Relaxed surfaces of GaNbCoFe (F-43m)

Miller indices refer to the conventional cell with roughly a = 6.0 Å. A slab's termination, or an adsorbate's site, needn't be the most stable one. Unless it was free, the lattice is the bulk crystal's, which may come from another functional.

A (110) slab (6 Co, 6 Fe, 6 Ga and 6 Nb atoms), relaxed in r2SCAN:
24
Lattice="4.2612 0 0 0 5.8032 0 0 0 25.433" pbc="T T F"
Ga 2.131 2.915 7.342
Fe 0 1.515 7.353
Co 0 4.307 7.432
Nb 2.131 5.78 7.451
Co 2.131 1.432 9.505
Nb 0 2.896 9.524
Fe 2.131 4.368 9.515
Ga 0 5.8 9.506
Fe 0 1.449 11.648
Co 0 4.358 11.645
Nb 2.131 0.003 11.658
Ga 2.131 2.9 11.651
Co 2.131 1.456 13.788
Nb 0 2.905 13.775
Fe 2.131 4.35 13.785
Ga 0 5.802 13.782
Fe 0 1.466 15.918
Ga 2.131 2.898 15.927
Co 0 4.333 15.928
Nb 2.131 5.798 15.909
Co 2.131 1.405 18.001
Nb 0 2.878 17.982
Ga 0 0.013 18.091
Fe 2.131 4.416 18.08

A (331) slab (16 Co, 16 Fe, 16 Ga and 16 Nb atoms), relaxed in r2SCAN with the first 24 atoms held:
64
Lattice="4.2612 0 0 0 17.9235 0 0 0 25.4724" pbc="T T F"
Co 0 1.695 10.839
Co 2.131 10.657 10.839
Nb 2.131 3.104 11.184
Nb 0 12.066 11.184
Fe 0 4.513 11.529
Fe 2.131 13.475 11.529
Ga 2.131 5.923 11.874
Ga 0 14.884 11.874
Co 0 7.332 12.219
Co 2.131 16.293 12.219
Nb 2.131 8.741 12.564
Nb 0 17.703 12.564
Fe 2.131 1.188 12.909
Fe 0 10.15 12.909
Ga 0 2.598 13.254
Ga 2.131 11.559 13.254
Co 2.131 4.007 13.599
Co 0 12.969 13.599
Nb 0 5.416 13.943
Nb 2.131 14.378 13.943
Fe 2.131 6.825 14.288
Fe 0 15.787 14.288
Ga 0 8.234 14.633
Ga 2.131 17.196 14.633
Fe 0 5.607 7.502
Fe 2.131 14.569 7.502
Ga 2.131 7.008 7.775
Ga 0 15.97 7.775
Co 0 8.337 8.129
Co 2.131 17.299 8.129
Nb 0 0.767 8.488
Nb 2.131 9.729 8.488
Fe 2.131 2.278 8.715
Fe 0 11.24 8.715
Ga 0 3.59 9.127
Ga 2.131 12.551 9.127
Co 2.131 5.012 9.365
Co 0 13.974 9.365
Nb 0 6.431 9.822
Nb 2.131 15.392 9.822
Fe 2.131 7.886 10.174
Fe 0 16.848 10.174
Ga 2.131 0.302 10.487
Ga 0 9.264 10.487
Co 0 0.65 14.994
Co 2.131 9.612 14.994
Nb 2.131 2.079 15.293
Nb 0 11.041 15.293
Fe 0 3.516 15.699
Fe 2.131 12.478 15.699
Ga 2.131 4.933 16.05
Ga 0 13.895 16.05
Co 0 6.299 16.341
Co 2.131 15.261 16.341
Nb 2.131 7.694 16.668
Nb 0 16.656 16.668
Fe 2.131 0.224 17.095
Fe 0 9.186 17.095
Ga 0 1.573 17.453
Ga 2.131 10.535 17.453
Co 2.131 2.981 17.599
Co 0 11.943 17.599
Nb 0 4.389 17.888
Nb 2.131 13.351 17.888

A (111) slab (8 Co, 8 Fe, 8 Ga and 8 Nb atoms), relaxed in r2SCAN with the first 12 atoms held:
32
Lattice="4.2612 0 0 0 7.1996 0 0 0 27.6601" pbc="T T F"
Ga 2.131 3.233 11.683
Ga 0 6.833 11.683
Co 2.131 0.803 12.542
Co 0 4.403 12.542
Nb 0 1.972 13.401
Nb 2.131 5.572 13.401
Fe 2.131 3.142 14.259
Fe 0 6.742 14.259
Ga 2.131 0.711 15.118
Ga 0 4.311 15.118
Co 0 1.881 15.977
Co 2.131 5.481 15.977
Fe 2.131 0.985 7.522
Fe 0 4.584 7.522
Ga 0 2.146 8.291
Ga 2.131 5.746 8.291
Co 2.131 3.343 9.028
Co 0 6.942 9.028
Nb 2.131 0.892 9.972
Nb 0 4.492 9.972
Fe 0 2.061 10.848
Fe 2.131 5.661 10.848
Nb 2.131 3.051 16.813
Nb 0 6.651 16.813
Fe 2.131 0.6 17.758
Fe 0 4.2 17.758
Ga 0 1.79 18.613
Ga 2.131 5.39 18.613
Co 2.131 2.974 19.347
Co 0 6.574 19.347
Nb 2.131 0.575 20.113
Nb 0 4.175 20.113

A (210) slab (16 Co, 16 Fe, 16 Ga and 16 Nb atoms), relaxed in r2SCAN:
64
Lattice="6.0262 0 0 0 13.0776 0 0 0 25.4766" pbc="T T F"
Nb 3.026 0.02 7.511
Ga 6.003 13.056 7.455
Fe 1.529 11.15 8.024
Fe 4.472 4.811 8.086
Co 1.593 4.553 8.216
Co 4.459 11.171 8.177
Ga 5.998 9.125 8.621
Nb 0.015 2.605 8.657
Ga 3.038 2.609 8.705
Nb 3.069 9.073 8.746
Fe 1.405 7.086 9.224
Co 1.521 0.622 9.399
Fe 4.493 0.64 9.394
Co 4.553 7.162 9.422
Ga 0 5.133 10.094
Nb 3.022 5.156 10.101
Nb 0.006 11.685 10.075
Ga 3.005 11.707 10.094
Fe 1.457 3.13 10.721
Co 4.563 3.151 10.726
Co 1.531 9.699 10.678
Fe 4.493 9.701 10.692
Nb 3.01 1.21 11.417
Ga 6.025 1.176 11.408
Nb 0.01 7.724 11.36
Ga 3.009 7.711 11.37
Co 1.507 5.75 12.104
Fe 4.535 5.752 12.111
Fe 1.512 12.283 12.075
Co 4.518 12.283 12.066
Ga 3.016 3.768 12.749
Ga 0.003 10.295 12.727
Nb 3.015 10.294 12.726
Nb 0.002 3.768 12.751
Co 1.505 1.779 13.41
Fe 4.525 1.78 13.402
Fe 1.522 8.311 13.366
Co 4.52 8.312 13.373
Nb 3.023 6.339 14.116
Ga 6.022 6.352 14.106
Ga 3.012 12.887 14.069
Nb 6.023 12.852 14.06
Fe 1.48 4.361 14.785
Co 4.544 4.364 14.799
Co 1.55 10.911 14.75
Fe 4.47 10.932 14.756
Nb 3.019 2.377 15.402
Ga 6.018 2.355 15.383
Nb 0.009 8.907 15.375
Ga 3.013 8.929 15.383
Fe 1.48 0.345 16.083
Co 4.534 0.363 16.077
Co 1.54 6.901 16.054
Fe 4.419 6.976 16.253
Nb 0.056 4.99 16.73
Ga 0.024 11.453 16.771
Nb 3.028 11.458 16.819
Ga 2.985 4.938 16.855
Co 1.446 2.892 17.3
Co 4.606 9.51 17.261
Fe 1.458 9.252 17.391
Fe 4.542 2.912 17.452
Nb 0.013 0.965 17.965
Ga 2.99 1.007 18.022
